Relaxed structures: Fm-3m Ag(110) on C2/c LiTa3O8(110)

3 cells of Ag(110) on 1 of LiTa3O8(110), with [1-1-2] along [001]; the film is strained by +5.0% and +0.5% in the plane and −1.6% along its normal. The learned potential PET-MAD placed the film on the substrate, for up to three pairs of terminations. DFT then relaxed up to 6 Å on each side of the interface, with the rest of the substrate held and the rest of the film rigid, and the same atoms of each slab alone.

The strained slab of Fm-3m Ag(110) alone (Ag24), relaxed in r2SCAN+rVV10:
24
Lattice="5.0269 0 0 -0.0631 7.4212 0 0 0 23.04" pbc="T T F"
Ag 1.289 1.925 6.659
Ag 2.949 4.414 6.66
Ag 4.605 6.875 6.663
Ag 3.804 1.931 7.918
Ag 0.437 4.394 7.921
Ag 2.092 6.878 7.925
Ag 1.292 1.923 9.424
Ag 2.948 4.392 9.424
Ag 4.604 6.867 9.424
Ag 3.805 1.914 10.802
Ag 0.433 4.39 10.803
Ag 2.088 6.862 10.803
Ag 1.29 1.912 12.235
Ag 2.945 4.385 12.235
Ag 4.599 6.859 12.235
Ag 3.805 1.917 13.625
Ag 0.432 4.39 13.625
Ag 2.087 6.864 13.625
Ag 1.29 1.913 15.117
Ag 2.945 4.387 15.117
Ag 4.599 6.861 15.117
Ag 3.802 1.915 16.381
Ag 0.43 4.388 16.381
Ag 2.085 6.862 16.381

The interface (Ag24Li6O48Ta18), relaxed in r2SCAN+rVV10:
96
Lattice="5.0269 0 0 -0.0631 7.4212 0 0 0 48" pbc="T T F"
O 1.691 0.329 6.874
Li 3.03 1.61 6.968
O 4.431 1.613 8.162
Ta 0.999 0.579 8.484
O 1.977 2.326 8.719
O 4.927 6.402 8.892
O 2.612 0.042 9.656
O 3.97 4.04 9.665
Ta 3.5 2.246 9.813
Ta 3.556 5.883 10.098
O 0.108 1.31 10.669
O 1.842 5.128 10.76
O 2.619 2.244 11.534
O 4.397 6.093 11.748
Ta 1.033 1.482 12.366
O 0.282 3.367 12.538
Ta 1.049 5.064 12.474
O 1.874 7.171 12.604
O 4.471 0.894 13.355
O 2.642 4.855 13.426
Li 3.581 3.031 13.684
Ta 3.535 6.64 13.72
O 1.831 1.994 14.248
O 0.128 5.745 14.152
O 2.818 6.895 15.426
O 4.52 3.144 15.523
Ta 1.113 2.248 15.955
Li 1.067 5.857 15.991
O 2.007 4.034 16.249
O 0.24 0.573 16.32
O 2.782 1.715 17.055
O 4.344 5.513 17.12
Ta 3.626 3.79 17.213
Ta 3.581 7.387 17.238
O 0.268 2.819 17.956
O 1.958 6.609 18.018
O 2.754 3.768 18.927
O 4.506 0.136 18.989
Ta 1.131 2.99 19.707
Ta 1.085 6.587 19.732
O 0.367 4.864 19.825
O 1.993 1.241 19.89
O 4.534 2.383 20.625
O 2.705 6.343 20.696
Ta 3.662 0.707 20.99
Li 3.644 4.519 20.954
O 0.191 7.233 21.422
O 1.894 3.482 21.519
O 2.944 0.962 22.696
O 4.583 4.632 22.793
Ta 1.176 3.737 23.225
Li 1.131 7.346 23.261
O 2.07 5.522 23.519
O 0.304 2.061 23.59
O 2.845 3.204 24.329
O 4.426 7 24.412
Ta 3.66 5.295 24.476
Ta 3.729 1.456 24.552
O 0.326 4.284 25.21
O 2.13 0.707 25.364
O 2.871 5.237 26.192
O 4.637 1.649 26.268
Ta 1.161 4.496 26.858
Ta 1.267 0.698 27.094
O 2.154 2.872 27.231
O 0.703 6.333 27.243
O 2.817 0.566 28.141
O 4.808 3.948 28.05
Ta 3.785 2.335 28.363
O 0.356 1.323 28.755
Li 1.891 0.951 29.927
O 3.022 2.586 29.965
Ag 1.413 3.62 31.469
Ag 3.025 6.072 31.455
Ag 4.651 1.096 31.555
Ag 0.521 6.051 32.699
Ag 2.144 1.082 32.832
Ag 3.943 3.619 32.811
Ag 1.4 3.574 34.23
Ag 3.033 6.048 34.236
Ag 4.697 1.123 34.276
Ag 2.206 1.104 35.65
Ag 3.89 3.587 35.639
Ag 0.514 6.055 35.612
Ag 4.737 1.109 37.067
Ag 1.365 3.582 37.067
Ag 3.019 6.056 37.067
Ag 2.225 1.114 38.457
Ag 3.88 3.587 38.457
Ag 0.507 6.061 38.457
Ag 4.737 1.11 39.949
Ag 1.365 3.584 39.949
Ag 3.02 6.058 39.949
Ag 2.222 1.112 41.213
Ag 3.877 3.585 41.213
Ag 0.505 6.059 41.213
